Relaxed structures: CdS/Hg0.625Cd0.375S on InP(001)

Each layer is strained to the substrate's lattice, and an alloy is one quasirandom cell.

A superlattice of the two layers (Cd31Hg17S48), relaxed in r2SCAN:
96
Lattice="8.3226 0 0 0 8.3226 0 0 0 35.1928" pbc="T T T"
Cd 0 0 0.735
Cd 4.16 0 0.738
Cd 0 4.161 0.737
Cd 4.16 4.161 0.74
S 2.079 0 2.193
S 6.242 0 2.192
S 2.079 4.161 2.195
S 6.242 4.161 2.193
Cd 2.079 2.08 3.649
Cd 6.242 2.08 3.648
Cd 2.079 6.242 3.649
Cd 6.242 6.242 3.648
S 4.161 2.08 5.104
S 8.322 2.08 5.105
S 4.161 6.242 5.104
S 8.322 6.242 5.105
Cd -0.001 0 6.559
Cd 4.161 0 6.559
Cd -0.001 4.161 6.559
Cd 4.161 4.161 6.559
S 2.08 0 8.015
S 6.241 0 8.015
S 2.08 4.161 8.015
S 6.241 4.161 8.015
Cd 2.08 2.081 9.47
Cd 6.242 2.081 9.47
Cd 2.08 6.242 9.47
Cd 6.242 6.242 9.47
S 0 2.08 10.927
S 4.161 2.08 10.926
S 0 6.243 10.927
S 4.161 6.242 10.926
Cd -0.001 0 12.384
Cd 4.161 0 12.381
Cd 0 4.161 12.381
Cd 4.161 4.161 12.38
S 2.082 0 13.838
S 6.24 0 13.839
S 2.081 4.161 13.836
S 6.241 4.161 13.836
Cd 2.086 2.081 15.291
Cd 6.236 2.081 15.292
Cd 2.086 6.242 15.291
Cd 6.236 6.242 15.292
S 0 2.079 16.736
S 0 6.243 16.736
S 4.16 2.099 16.751
S 4.16 6.224 16.751
Hg 0.001 0 18.224
Hg 4.162 0 18.218
Cd 4.158 4.161 18.231
Hg 8.321 4.161 18.223
S 2.082 0 19.713
S 6.242 0 19.709
S 2.09 4.161 19.699
S 6.23 4.161 19.695
Hg 2.083 2.084 21.193
Hg 6.238 2.085 21.188
Hg 2.083 6.238 21.193
Hg 6.238 6.238 21.188
S 4.163 2.082 22.686
S 8.32 2.093 22.674
S 4.163 6.241 22.686
S 8.32 6.229 22.674
Cd 4.17 0 24.132
Hg 8.312 0 24.145
Cd 4.173 4.161 24.138
Cd 8.314 4.161 24.145
S 2.096 0 25.597
S 6.222 0 25.626
S 2.083 4.161 25.578
S 6.242 4.161 25.61
Hg 2.091 2.086 27.077
Cd 6.24 2.085 27.071
Hg 2.091 6.236 27.077
Cd 6.24 6.238 27.071
S 8.314 2.081 28.536
S 8.314 6.242 28.536
S 4.179 2.098 28.555
S 4.179 6.224 28.555
Hg 0 0 30.021
Hg 4.165 0 30.019
Cd 4.157 4.161 30.033
Hg 8.317 4.161 30.026
S 2.082 0 31.503
S 6.245 0 31.513
S 2.087 4.161 31.496
S 6.227 4.161 31.502
Hg 2.08 2.083 32.987
Hg 6.241 2.084 32.993
Hg 2.08 6.24 32.987
Hg 6.24 6.239 32.993
S 0.001 2.081 34.478
S 4.158 2.081 34.482
S 0.001 6.242 34.478
S 4.158 6.241 34.482
